Relaxed point defects in GeZn2Se4 (I-4)

Each is one defect in a periodic cell, named by the atoms that it adds and removes. Nearby atoms may have rearranged, and its site needn't be the most stable one. Unless it was free, the lattice is the bulk crystal's, which may come from another functional.

One Se vacancy (Ge8Se31Zn16, charge +1, atomic moments summing to 0.6 μB), relaxed in r2SCAN+rVV10:
55
Lattice="-10.9026 0 0 0 -10.9026 0 -5.4513 -5.4513 11.0242" pbc="T T T"
Ge -10.851 -10.902 0.024
Ge -10.876 -5.445 0.012
Ge -5.398 -5.405 0.02
Ge -5.444 -0.032 0.014
Se -1.434 -6.716 1.395
Se -6.955 -1.173 1.446
Se -4.011 -9.724 1.467
Se -6.834 -6.657 1.475
Se -9.447 -4.266 1.482
Se -4.007 -4.181 1.496
Se -1.415 -1.23 1.468
Zn -10.917 -2.752 2.738
Zn -5.488 -2.664 2.746
Zn -5.431 -8.221 2.759
Zn -11.156 -7.86 3.12
Se -9.423 -12.214 4.038
Se -6.996 -9.604 4.03
Se -3.949 -12.188 4.059
Se -12.422 -9.63 4.056
Se -3.956 -6.767 4.055
Se -9.335 -6.705 4.053
Se -12.416 -4.163 4.065
Se -6.948 -4.129 4.053
Ge -8.177 -13.618 5.507
Zn -10.884 -10.925 5.526
Zn -5.484 -10.905 5.492
Ge -8.17 -8.195 5.531
Ge -2.751 -8.187 5.53
Zn -10.895 -5.425 5.533
Zn -5.456 -5.449 5.512
Ge -2.739 -2.731 5.513
Se -12.199 -12.425 6.975
Se -6.739 -12.42 6.971
Se -9.61 -9.399 6.978
Se -4.18 -9.396 6.982
Se -12.18 -6.992 6.961
Se -6.739 -6.972 6.977
Se -9.605 -3.923 6.982
Se -4.165 -3.947 6.977
Zn -13.64 -10.914 8.238
Zn -8.178 -10.927 8.249
Zn -13.675 -5.52 8.21
Zn -8.192 -5.475 8.248
Se -12.111 -15.022 9.506
Se -6.676 -14.97 9.547
Se -15.147 -12.368 9.564
Se -9.69 -12.32 9.584
Se -12.126 -9.503 9.563
Se -6.664 -9.504 9.561
Se -15.144 -6.923 9.56
Se -9.68 -6.9 9.574
Zn -13.255 -13.311 10.696
Zn -8.187 -13.711 10.972
Zn -13.625 -8.206 11.01
Zn -8.14 -8.181 11.018

One Zn vacancy (Ge8Se32Zn15, charge -1, atomic moments summing to 0.7 μB), relaxed in r2SCAN+rVV10:
55
Lattice="-10.9026 0 0 0 -10.9026 0 -5.4513 -5.4513 11.0242" pbc="T T T"
Ge -10.905 -10.897 0.009
Ge -5.454 -10.901 0.001
Ge -0.006 -5.451 0.005
Zn -8.173 -2.735 0.006
Se -6.876 -6.684 1.435
Se -9.476 -9.678 1.465
Se -4 -9.689 1.462
Se -1.432 -6.679 1.465
Se -9.476 -4.239 1.469
Se -4.024 -4.225 1.461
Se -6.889 -1.212 1.469
Se -1.412 -1.232 1.466
Zn -5.456 -8.195 2.74
Zn -10.955 -8.216 2.793
Zn -10.844 -2.697 2.804
Zn -5.445 -2.708 2.766
Se -3.952 -6.769 4.037
Se -9.4 -6.748 4.033
Se -3.933 -12.193 4.066
Se -6.97 -9.601 4.056
Se -12.424 -4.14 4.051
Se -6.951 -4.145 4.051
Se -9.514 -12.15 4.183
Se -12.238 -9.649 4.248
Ge -8.218 -13.586 5.458
Zn -5.459 -10.912 5.509
Ge -13.597 -8.211 5.475
Ge -8.208 -8.182 5.527
Zn -10.91 -5.456 5.489
Zn -5.457 -5.469 5.478
Ge -13.598 -13.606 5.554
Se -9.647 -9.347 6.94
Se -9.586 -3.97 6.945
Se -4.195 -3.96 6.938
Se -12.17 -12.477 7
Se -6.773 -12.409 6.965
Se -4.145 -9.405 6.953
Se -6.719 -6.968 6.961
Se -12.22 -6.937 6.967
Zn -13.606 -10.96 8.177
Zn -8.216 -10.838 8.17
Zn -8.16 -5.463 8.225
Zn -13.643 -5.42 8.235
Se -12.114 -14.911 9.545
Se -6.682 -14.933 9.563
Se -15.147 -12.315 9.561
Se -9.665 -12.298 9.553
Se -12.154 -9.496 9.555
Se -6.676 -9.483 9.556
Se -15.12 -6.859 9.576
Se -9.673 -6.876 9.56
Zn -13.646 -13.634 10.996
Zn -8.179 -13.617 11.014
Ge -10.902 -10.895 11.011
Zn -8.164 -8.179 11.017

One Ge vacancy (Ge7Se32Zn16, charge -3, atomic moments summing to 0.6 μB), relaxed in r2SCAN+rVV10:
55
Lattice="-10.9026 0 0 0 -10.9026 0 -5.4513 -5.4513 11.0242" pbc="T T T"
Ge -5.457 -10.896 -0.001
Ge -10.903 -5.446 0.005
Zn -8.259 -8.317 0.077
Zn -2.654 -2.615 0.05
Se -6.888 -6.681 1.415
Se -1.417 -6.682 1.446
Se -4 -4.233 1.429
Se -6.871 -1.241 1.442
Se -1.474 -1.118 1.432
Se -9.453 -9.758 1.491
Se -4.039 -9.671 1.467
Se -9.481 -4.214 1.453
Zn -10.784 -8.218 2.628
Zn -11.008 -2.635 2.592
Zn -5.481 -8.183 2.725
Zn -5.433 -2.73 2.704
Se -9.406 -12.22 4.007
Se -12.396 -9.553 4.023
Se -12.399 -4.119 4.042
Se -3.967 -12.207 4.059
Se -6.963 -9.597 4.076
Se -3.983 -6.759 4.066
Se -9.398 -6.734 4.057
Se -6.929 -4.138 4.066
Zn -10.901 -10.897 5.443
Ge -8.196 -13.619 5.5
Zn -5.455 -10.902 5.52
Ge -13.613 -8.172 5.51
Ge -8.172 -8.147 5.522
Zn -10.91 -5.441 5.482
Ge -2.735 -2.733 5.515
Zn -5.449 -5.448 5.563
Se -12.165 -6.959 6.944
Se -9.613 -3.952 6.944
Se -12.202 -12.377 6.953
Se -6.741 -12.433 6.98
Se -9.591 -9.43 6.951
Se -4.15 -9.392 6.966
Se -6.76 -6.948 7.013
Se -4.102 -3.977 7.002
Zn -13.65 -10.901 8.29
Zn -8.155 -10.914 8.287
Zn -13.647 -5.59 8.366
Zn -8.123 -5.325 8.351
Se -12.119 -14.928 9.559
Se -15.143 -12.344 9.58
Se -9.649 -12.337 9.589
Se -12.145 -9.481 9.579
Se -6.669 -9.468 9.565
Se -9.69 -6.857 9.554
Se -15.187 -6.749 9.655
Se -6.615 -15.165 9.776
Zn -8.062 -13.73 10.931
Zn -13.744 -8.094 10.901
Ge -10.898 -10.904 11.009

One interstitial Se atom (Ge8Se33Zn16, charge -1, atomic moments summing to 0.7 μB), loosely relaxed in r2SCAN+rVV10:
57
Lattice="-10.9026 0 0 0 -10.9026 0 -5.4513 -5.4513 11.0242" pbc="T T T"
Ge -10.891 -5.47 0.002
Zn -8.176 -2.764 0.022
Ge -10.891 -10.878 0.062
Se -3.995 -9.74 1.422
Se -6.869 -1.199 1.436
Se -9.463 -9.649 1.462
Se -1.452 -6.649 1.459
Se -9.419 -4.319 1.482
Se -1.358 -1.241 1.477
Se -5.65 -5.635 1.634
Se -7.352 -7.307 1.656
Se -3.579 -3.779 1.693
Zn -5.569 -8.483 2.786
Zn -10.887 -8.13 2.763
Zn -10.874 -2.811 2.762
Zn -5.361 -2.576 2.779
Se -4.011 -6.914 3.981
Se -6.926 -4.075 4.02
Se -9.421 -12.246 4.07
Se -12.355 -9.606 4.057
Se -3.925 -12.092 4.192
Se -9.437 -6.735 4.172
Se -12.362 -4.181 4.156
Se -7.017 -9.776 4.251
Zn -5.438 -5.491 5.404
Ge -13.617 -13.624 5.54
Ge -8.155 -13.639 5.539
Zn -10.889 -10.925 5.53
Ge -2.733 -8.211 5.509
Ge -8.186 -8.196 5.572
Zn -10.905 -5.468 5.641
Zn -5.443 -10.925 5.698
Se -4.147 -4.019 6.929
Se -6.677 -12.53 7.044
Se -12.183 -12.432 7.014
Se -9.591 -9.445 7.024
Se -4.143 -9.364 7.031
Se -12.212 -7.021 6.979
Se -6.715 -6.943 6.964
Se -9.592 -3.932 7.015
Zn -8.126 -11.016 8.211
Zn -13.656 -5.542 8.238
Zn -8.124 -5.418 8.246
Zn -13.631 -10.928 8.272
Se -12.076 -15.008 9.431
Se -12.26 -9.37 9.448
Se -9.692 -12.371 9.468
Se -15.19 -12.348 9.497
Se -6.631 -9.529 9.508
Se -9.638 -6.867 9.503
Se -6.671 -14.932 9.614
Se -15.152 -6.868 9.629
Ge -10.301 -10.283 10.602
Zn -13.688 -13.791 10.751
Zn -8.019 -8.053 10.887
Zn -8.219 -13.581 10.997
Ge -10.881 -5.477 10.98

One interstitial Ge atom (Ge9Se32Zn16, charge +3, atomic moments summing to 0.7 μB), loosely relaxed in r2SCAN+rVV10:
57
Lattice="-10.9026 0 0 0 -10.9026 0 -5.4513 -5.4513 11.0242" pbc="T T T"
Se -1.253 -6.914 1.272
Se -4.163 -4.007 1.312
Se -6.922 -1.212 1.444
Se -9.422 -9.712 1.461
Se -4.011 -9.734 1.471
Se -6.905 -6.648 1.464
Se -9.443 -4.265 1.476
Se -1.431 -1.169 1.457
Zn -5.552 -8.282 2.621
Zn -10.802 -2.624 2.616
Ge -2.721 -5.481 2.739
Zn -10.782 -8.29 2.884
Zn -5.574 -2.621 2.89
Se -3.935 -12.174 4.037
Se -12.437 -9.613 4.048
Se -9.356 -6.746 4.05
Se -9.394 -12.173 4.053
Se -6.975 -9.626 4.06
Se -7.021 -4.147 4.058
Se -4.18 -6.883 4.232
Se -12.214 -4.013 4.211
Ge -8.205 -13.599 5.531
Zn -10.901 -10.916 5.516
Zn -5.457 -10.891 5.523
Ge -8.164 -8.191 5.527
Ge -2.821 -13.55 5.596
Ge -13.548 -8.241 5.608
Zn -10.759 -5.552 5.627
Zn -5.621 -5.338 5.644
Se -12.185 -12.434 6.989
Se -6.73 -12.424 6.975
Se -9.622 -9.39 6.964
Se -4.156 -9.394 6.997
Se -12.173 -6.963 7.023
Se -6.747 -7.002 7.024
Se -9.61 -3.915 7.01
Se -4.174 -3.943 7.013
Zn -8.176 -10.903 8.205
Zn -13.613 -10.909 8.251
Zn -8.182 -5.457 8.251
Zn -13.621 -5.446 8.301
Se -6.646 -14.938 9.512
Se -15.128 -12.325 9.536
Se -9.681 -12.327 9.533
Se -12.116 -9.469 9.538
Se -6.683 -9.467 9.522
Se -9.717 -6.864 9.526
Se -12.111 -14.918 9.565
Se -15.143 -6.878 9.561
Zn -8.284 -13.79 10.888
Ge -10.974 -10.973 10.944
Ge -16.272 -10.816 10.929
Zn -8.07 -8.019 10.892
Ge -16.332 -16.333 11.012
Zn -13.634 -13.639 11.004
Zn -13.629 -8.183 11
Ge -10.921 -5.465 11.019

One interstitial Ge atom (Ge9Se32Zn16, charge +1, atomic moments summing to 0.6 μB), relaxed in r2SCAN+rVV10:
57
Lattice="-10.9026 0 0 0 -10.9026 0 -5.4513 -5.4513 11.0242" pbc="T T T"
Ge -5.477 -0.029 0.007
Se -1.281 -6.825 1.34
Se -9.456 -9.686 1.449
Se -4.076 -4.015 1.378
Se -4.05 -9.693 1.475
Se -7.017 -6.664 1.463
Se -9.412 -4.141 1.478
Se -6.928 -1.228 1.458
Se -1.446 -1.181 1.451
Ge -3.668 -6.548 1.856
Zn -5.681 -8.311 2.716
Zn -10.94 -2.732 2.731
Zn -10.843 -8.265 2.862
Zn -5.531 -2.645 2.857
Se -9.444 -12.204 4.036
Se -12.453 -4.184 4.024
Se -3.956 -12.176 4.074
Se -7.054 -9.686 4.115
Se -12.438 -9.623 4.066
Se -9.403 -6.743 4.064
Se -6.992 -4.141 4.086
Se -4.207 -6.844 4.285
Ge -8.228 -13.596 5.521
Zn -10.89 -10.91 5.524
Ge -8.205 -8.171 5.542
Zn -10.913 -5.425 5.501
Ge -2.72 -2.723 5.503
Zn -5.455 -10.907 5.559
Ge -13.57 -8.209 5.581
Zn -5.587 -5.298 5.693
Se -12.162 -12.44 6.954
Se -6.773 -12.421 6.991
Se -9.644 -9.38 6.988
Se -4.144 -9.387 6.997
Se -6.764 -6.986 7.015
Se -12.177 -6.936 6.995
Se -9.633 -3.931 6.977
Se -4.134 -3.886 7.017
Zn -13.596 -10.93 8.216
Zn -8.215 -5.465 8.238
Zn -8.187 -10.877 8.251
Zn -13.624 -5.433 8.284
Se -6.642 -14.969 9.485
Se -15.116 -12.333 9.465
Se -12.146 -9.481 9.542
Se -6.665 -9.445 9.509
Se -15.141 -6.864 9.545
Se -9.708 -6.873 9.533
Se -12.119 -14.926 9.572
Se -9.685 -12.316 9.554
Zn -8.194 -13.794 10.888
Zn -8.08 -8.063 10.906
Ge -16.343 -16.35 11.021
Zn -13.676 -13.636 10.963
Ge -10.978 -10.922 11.013
Ge -16.225 -10.813 10.955
Zn -13.633 -8.145 10.991

Se in place of one Zn atom (Ge8Se33Zn15, charge +1, atomic moments summing to 0.7 μB), relaxed in r2SCAN+rVV10:
56
Lattice="-10.9026 0 0 0 -10.9026 0 -5.4513 -5.4513 11.0242" pbc="T T T"
Se -9.308 -9.84 1.311
Se -4.015 -9.678 1.444
Se -6.876 -6.66 1.437
Se -1.438 -1.206 1.436
Se -1.475 -6.614 1.453
Se -3.992 -4.256 1.45
Se -9.488 -4.232 1.46
Se -6.856 -1.253 1.459
Zn -5.452 -8.178 2.726
Zn -10.914 -2.715 2.737
Zn -5.432 -2.765 2.768
Se -10.57 -8.509 3.071
Se -3.968 -6.746 4.049
Se -12.446 -4.117 4.044
Se -9.425 -12.197 4.059
Se -3.985 -12.196 4.08
Se -12.641 -9.775 4.131
Se -6.973 -9.57 4.054
Se -9.253 -6.565 4.069
Se -6.974 -4.153 4.077
Ge -8.198 -13.611 5.524
Ge -2.737 -13.61 5.537
Zn -10.944 -10.953 5.545
Zn -5.497 -10.894 5.534
Ge -2.805 -8.168 5.546
Ge -8.114 -8.124 5.548
Zn -10.955 -5.395 5.508
Zn -5.436 -5.432 5.53
Se -9.63 -9.353 6.91
Se -12.185 -6.981 6.938
Se -12.215 -12.441 7.039
Se -6.772 -12.41 6.992
Se -4.204 -9.387 7.016
Se -6.702 -6.936 7.026
Se -9.626 -3.937 6.974
Se -4.156 -3.934 6.989
Zn -8.207 -10.861 8.234
Zn -13.62 -5.465 8.236
Zn -13.652 -10.898 8.281
Zn -8.189 -5.435 8.264
Se -12.118 -14.939 9.544
Se -6.674 -14.903 9.545
Se -9.692 -12.307 9.542
Se -12.12 -9.469 9.543
Se -6.701 -9.449 9.543
Se -15.124 -6.914 9.533
Se -9.7 -6.863 9.547
Se -15.187 -12.314 9.563
Zn -13.592 -13.555 10.936
Ge -5.49 -5.496 10.941
Zn -8.18 -13.6 11.007
Ge -10.903 -10.89 11.004
Ge -5.487 -10.867 11.014
Zn -13.617 -8.2 11.018
Zn -8.201 -8.162 10.998
Ge -10.902 -5.451 11.022

Zn in place of one Se atom (Ge8Se31Zn17, charge +2), loosely relaxed in r2SCAN+rVV10:
56
Lattice="-10.9026 0 0 0 -10.9026 0 -5.4513 -5.4513 11.0242" pbc="T T T"
Ge -10.597 -10.901 0.325
Se -6.875 -1.291 1.33
Se -6.865 -6.603 1.435
Se -1.479 -6.63 1.39
Se -4.014 -4.156 1.432
Se -4.024 -9.7 1.453
Se -9.47 -4.257 1.454
Se -1.423 -1.226 1.482
Zn -8.71 -10.794 2.235
Zn -5.455 -8.165 2.662
Zn -11.041 -2.848 2.681
Zn -5.425 -2.72 2.806
Zn -11.198 -7.8 3.08
Se -7.071 -9.569 3.935
Se -3.936 -12.168 4.028
Se -12.469 -9.569 4.014
Se -4.018 -6.735 4.01
Se -9.388 -6.647 4.041
Se -6.99 -4.114 4.016
Se -9.602 -12.264 4.079
Se -12.458 -4.206 4.106
Zn -5.479 -10.905 5.439
Ge -8.14 -13.606 5.52
Zn -11.016 -10.832 5.548
Ge -8.254 -8.135 5.51
Ge -2.799 -8.128 5.497
Zn -5.488 -5.436 5.495
Ge -2.767 -2.73 5.516
Zn -10.91 -5.392 5.598
Se -6.739 -12.358 6.941
Se -4.222 -9.368 6.922
Se -6.754 -6.984 6.945
Se -12.225 -12.418 6.97
Se -9.648 -9.377 6.955
Se -12.237 -6.973 6.968
Se -9.527 -3.923 7.012
Se -4.216 -3.932 6.968
Zn -13.674 -10.879 8.187
Zn -8.201 -10.896 8.25
Zn -13.745 -5.52 8.237
Zn -8.034 -5.405 8.358
Se -12.191 -14.964 9.496
Se -15.194 -12.304 9.513
Se -12.105 -9.503 9.487
Se -6.696 -9.458 9.524
Se -9.682 -6.823 9.523
Se -9.667 -12.345 9.561
Se -15.195 -6.896 9.604
Se -6.472 -14.998 9.754
Zn -13.338 -13.247 10.677
Zn -13.684 -8.283 10.879
Ge -10.877 -16.285 10.958
Zn -8.111 -13.692 10.965
Ge -10.843 -10.857 10.987
Ge -5.468 -10.856 10.999
Zn -8.145 -8.11 10.986

Zn in place of one Se atom (Ge8Se31Zn17, charge +4), loosely relaxed in r2SCAN+rVV10:
56
Lattice="-10.9026 0 0 0 -10.9026 0 -5.4513 -5.4513 11.0242" pbc="T T T"
Se -6.829 -1.361 1.292
Se -1.485 -6.702 1.361
Se -6.872 -6.575 1.446
Se -1.458 -1.156 1.446
Se -4.01 -9.701 1.459
Se -9.488 -4.297 1.478
Se -3.985 -4.215 1.497
Zn -5.341 -8.044 2.599
Zn -10.993 -2.811 2.62
Zn -5.39 -2.747 2.834
Zn -7.92 -11.108 3.02
Zn -11.229 -7.807 3.115
Se -3.935 -12.145 4.035
Se -12.498 -9.575 4.044
Se -9.363 -6.685 4.004
Se -12.455 -4.137 4.026
Se -7.011 -4.112 4.02
Se -9.626 -12.261 4.148
Se -3.958 -6.685 4.05
Se -6.786 -9.414 4.153
Ge -2.744 -13.604 5.493
Ge -2.8 -8.126 5.535
Zn -10.928 -5.398 5.484
Zn -5.491 -5.418 5.484
Ge -8.15 -13.643 5.559
Zn -5.36 -10.934 5.597
Zn -11.055 -10.776 5.605
Ge -8.287 -8.111 5.567
Se -12.19 -6.949 6.944
Se -4.218 -3.883 6.931
Se -12.229 -12.412 6.985
Se -6.762 -12.382 6.986
Se -9.659 -9.36 7
Se -4.194 -9.335 7.025
Se -6.781 -6.939 6.954
Se -9.672 -3.874 6.964
Zn -13.644 -5.387 8.081
Zn -13.665 -10.892 8.232
Zn -8.282 -5.457 8.154
Zn -8.201 -10.875 8.266
Se -12.154 -14.935 9.487
Se -6.69 -14.93 9.463
Se -15.203 -12.34 9.523
Se -9.721 -12.296 9.543
Se -12.118 -9.47 9.507
Se -15.053 -6.876 9.511
Se -9.727 -6.857 9.547
Se -6.691 -9.448 9.554
Ge -5.792 -5.783 10.64
Zn -13.295 -13.203 10.654
Zn -13.715 -8.366 10.946
Ge -10.873 -16.257 10.954
Zn -8.234 -13.66 10.95
Ge -5.484 -10.896 11.001
Ge -10.857 -10.822 11.012
Zn -8.252 -8.203 10.986

Zn in place of one Se atom (Ge8Se31Zn17, charge -2), relaxed in r2SCAN+rVV10:
56
Lattice="-10.9026 0 0 0 -10.9026 0 -5.4513 -5.4513 11.0242" pbc="T T T"
Ge -5.442 -5.507 0.028
Zn -8.516 -8.163 0.483
Se -1.588 -1.267 1.308
Se -1.332 -6.735 1.438
Se -9.513 -4.172 1.442
Se -6.962 -1.191 1.408
Se -4.041 -9.676 1.453
Se -6.869 -6.62 1.544
Se -4.078 -4.239 1.498
Zn -9.348 -10.161 1.753
Zn -10.47 -8.083 2.533
Zn -10.982 -2.571 2.64
Zn -5.41 -8.128 2.767
Zn -5.538 -2.722 2.831
Se -9.543 -11.763 3.567
Se -12.297 -9.379 3.905
Se -3.91 -12.199 4.005
Se -12.284 -4.122 4.048
Se -6.874 -9.582 4.083
Se -9.308 -6.655 4.132
Se -3.964 -6.67 4.079
Se -7.034 -4.014 4.163
Zn -10.923 -10.822 5.314
Zn -5.432 -10.989 5.542
Ge -8.142 -8.174 5.525
Ge -13.58 -8.116 5.452
Zn -5.536 -5.364 5.502
Ge -13.578 -2.732 5.464
Ge -8.43 -13.388 5.629
Zn -10.834 -5.395 5.612
Se -12.108 -12.382 6.858
Se -9.586 -9.452 6.92
Se -4.043 -9.469 6.879
Se -4.099 -3.923 6.949
Se -6.696 -7.004 6.99
Se -12.179 -6.944 6.969
Se -6.615 -12.412 7.091
Se -9.642 -4.094 7.216
Zn -13.582 -10.991 8.239
Zn -8.136 -10.962 8.234
Zn -8.168 -5.567 8.336
Zn -13.647 -5.484 8.288
Se -15.145 -7.072 9.366
Se -6.612 -15.074 9.564
Se -9.648 -12.376 9.602
Se -12.1 -9.564 9.556
Se -6.757 -9.458 9.563
Se -9.841 -6.898 9.581
Se -15.105 -12.339 9.661
Se -12.438 -14.852 9.8
Zn -13.647 -8.21 10.917
Ge -10.974 -16.282 11.009
Zn -8.068 -13.719 10.978
Ge -5.481 -10.852 10.997
Zn -8.325 -8.22 10.994
Ge -16.207 -5.634 11.016

Zn in place of one Se atom (Ge8Se31Zn17, charge +3, atomic moments summing to 0.6 μB), loosely relaxed in r2SCAN+rVV10:
56
Lattice="-10.9026 0 0 0 -10.9026 0 -5.4513 -5.4513 11.0242" pbc="T T T"
Se -6.847 -1.366 1.281
Se -1.49 -6.681 1.36
Se -6.88 -6.577 1.439
Se -9.49 -4.267 1.445
Se -1.472 -1.161 1.434
Se -4.018 -9.703 1.45
Se -3.99 -4.199 1.457
Zn -5.347 -8.05 2.582
Zn -11.043 -2.791 2.574
Zn -5.393 -2.758 2.816
Zn -7.959 -11.105 2.993
Zn -11.212 -7.827 3.068
Se -3.946 -12.16 4.038
Se -12.488 -9.584 4.017
Se -9.374 -6.686 3.995
Se -3.969 -6.691 4.042
Se -12.448 -4.146 4.028
Se -7.002 -4.123 4.021
Se -9.632 -12.29 4.147
Se -6.806 -9.418 4.132
Ge -2.788 -8.135 5.512
Zn -10.929 -5.395 5.49
Zn -5.495 -5.429 5.502
Ge -2.75 -2.723 5.495
Zn -5.38 -10.943 5.578
Zn -11.051 -10.791 5.59
Ge -8.288 -8.104 5.562
Ge -8.15 -2.756 5.562
Se -12.201 -6.948 6.929
Se -4.205 -3.913 6.946
Se -12.229 -12.42 6.974
Se -6.762 -12.384 6.976
Se -9.657 -9.373 6.987
Se -4.19 -9.343 6.999
Se -6.779 -6.959 6.963
Se -9.637 -3.917 6.979
Zn -13.664 -10.898 8.222
Zn -13.714 -5.495 8.162
Zn -8.206 -5.457 8.25
Zn -8.21 -10.9 8.266
Se -12.186 -14.968 9.485
Se -6.689 -14.933 9.511
Se -15.196 -12.339 9.518
Se -12.137 -9.467 9.495
Se -6.702 -9.459 9.539
Se -15.211 -6.887 9.496
Se -9.732 -6.867 9.538
Se -9.733 -12.311 9.552
Zn -13.305 -13.232 10.664
Ge -10.874 -16.269 10.947
Zn -8.194 -13.673 10.927
Zn -13.781 -8.299 10.854
Ge -16.335 -16.321 11.007
Ge -5.483 -10.889 10.991
Ge -10.872 -10.815 10.994
Zn -8.184 -8.136 10.992

Zn in place of one Ge atom (Ge7Se32Zn17, charge -1, atomic moments summing to 0.7 μB), relaxed in r2SCAN+rVV10:
56
Lattice="-10.9026 0 0 0 -10.9026 0 -5.4513 -5.4513 11.0242" pbc="T T T"
Ge -5.449 -10.899 0.007
Zn -0.005 -10.896 0.012
Zn -8.223 -8.235 0.041
Ge -10.904 -5.447 0.012
Zn -2.685 -2.674 0.048
Se -6.885 -6.667 1.441
Se -9.413 -9.693 1.523
Se -4.024 -9.674 1.467
Se -1.425 -6.668 1.465
Se -9.467 -4.234 1.467
Se -4.013 -4.247 1.455
Se -6.874 -1.226 1.46
Se -1.488 -1.209 1.514
Zn -10.835 -8.192 2.691
Zn -5.467 -8.175 2.734
Zn -10.966 -2.706 2.679
Zn -5.448 -2.74 2.728
Se -9.413 -12.222 4.031
Se -12.401 -9.578 4.032
Se -3.979 -12.211 4.067
Se -6.957 -9.592 4.071
Se -3.966 -6.754 4.059
Se -9.39 -6.731 4.056
Se -12.422 -4.151 4.061
Se -6.947 -4.149 4.069
Ge -8.191 -13.624 5.509
Zn -10.909 -10.908 5.476
Zn -5.459 -10.901 5.517
Ge -13.62 -8.178 5.507
Ge -8.178 -8.158 5.519
Zn -10.908 -5.451 5.491
Zn -5.444 -5.449 5.54
Ge -2.732 -2.727 5.516
Se -9.633 -3.94 6.948
Se -12.198 -12.406 6.97
Se -6.743 -12.416 6.971
Se -9.602 -9.413 6.957
Se -4.156 -9.393 6.963
Se -12.169 -6.973 6.953
Se -6.751 -6.954 7
Se -4.138 -3.951 6.994
Zn -13.639 -10.903 8.258
Zn -8.165 -10.907 8.26
Zn -13.627 -5.514 8.269
Zn -8.171 -5.392 8.271
Se -12.14 -14.937 9.57
Se -6.721 -14.91 9.559
Se -15.139 -12.329 9.577
Se -9.683 -12.319 9.573
Se -12.129 -9.484 9.562
Se -6.676 -9.465 9.575
Se -15.09 -6.883 9.564
Se -9.67 -6.863 9.575
Zn -8.142 -13.645 10.991
Ge -10.905 -10.897 11.015
Zn -13.652 -8.157 10.987

Ge in place of one Se atom (Ge9Se31Zn16, charge -1, atomic moments summing to 0.5 μB), loosely relaxed in r2SCAN+rVV10:
56
Lattice="-10.9026 0 0 0 -10.9026 0 -5.4513 -5.4513 11.0242" pbc="T T T"
Zn -8.087 -8.297 0.033
Ge -10.885 -5.504 0.024
Ge -5.428 -5.422 0.006
Ge -10.796 -10.868 0.092
Se -6.86 -6.636 1.426
Se -6.927 -1.194 1.405
Se -1.457 -1.245 1.421
Se -4.038 -9.687 1.455
Se -1.394 -6.723 1.49
Se -9.472 -4.225 1.455
Se -4.002 -4.208 1.465
Ge -9.337 -9.637 1.587
Zn -5.456 -8.141 2.726
Zn -10.929 -2.697 2.717
Zn -5.472 -2.696 2.717
Zn -10.846 -8.259 2.835
Se -3.966 -12.19 4.038
Se -9.413 -12.148 4.001
Se -6.973 -4.123 4.024
Se -12.473 -9.579 4.083
Se -6.961 -9.56 4.055
Se -9.425 -6.704 4.107
Se -3.964 -6.739 4.069
Se -12.404 -4.133 4.065
Ge -8.206 -13.605 5.485
Ge -2.746 -13.621 5.504
Zn -10.926 -10.884 5.48
Zn -5.471 -10.906 5.504
Ge -2.776 -8.176 5.548
Ge -8.184 -8.14 5.522
Zn -5.481 -5.426 5.495
Zn -10.931 -5.432 5.559
Se -12.205 -12.405 6.956
Se -6.743 -12.424 6.956
Se -9.598 -9.407 6.958
Se -4.2 -9.414 6.998
Se -12.225 -6.969 6.992
Se -6.746 -6.945 6.987
Se -9.61 -3.919 6.982
Se -4.164 -3.945 6.964
Zn -8.166 -10.922 8.248
Zn -13.651 -10.923 8.271
Zn -13.658 -5.466 8.293
Zn -8.174 -5.427 8.286
Se -12.057 -14.931 9.474
Se -12.125 -9.487 9.546
Se -15.185 -6.898 9.52
Se -6.662 -14.961 9.577
Se -15.096 -12.367 9.601
Se -9.663 -12.316 9.591
Se -6.66 -9.534 9.575
Se -9.682 -6.894 9.554
Zn -13.671 -8.178 10.949
Zn -8.13 -13.655 11.014
Zn -8.147 -8.188 11
Ge -10.901 -5.448 10.988
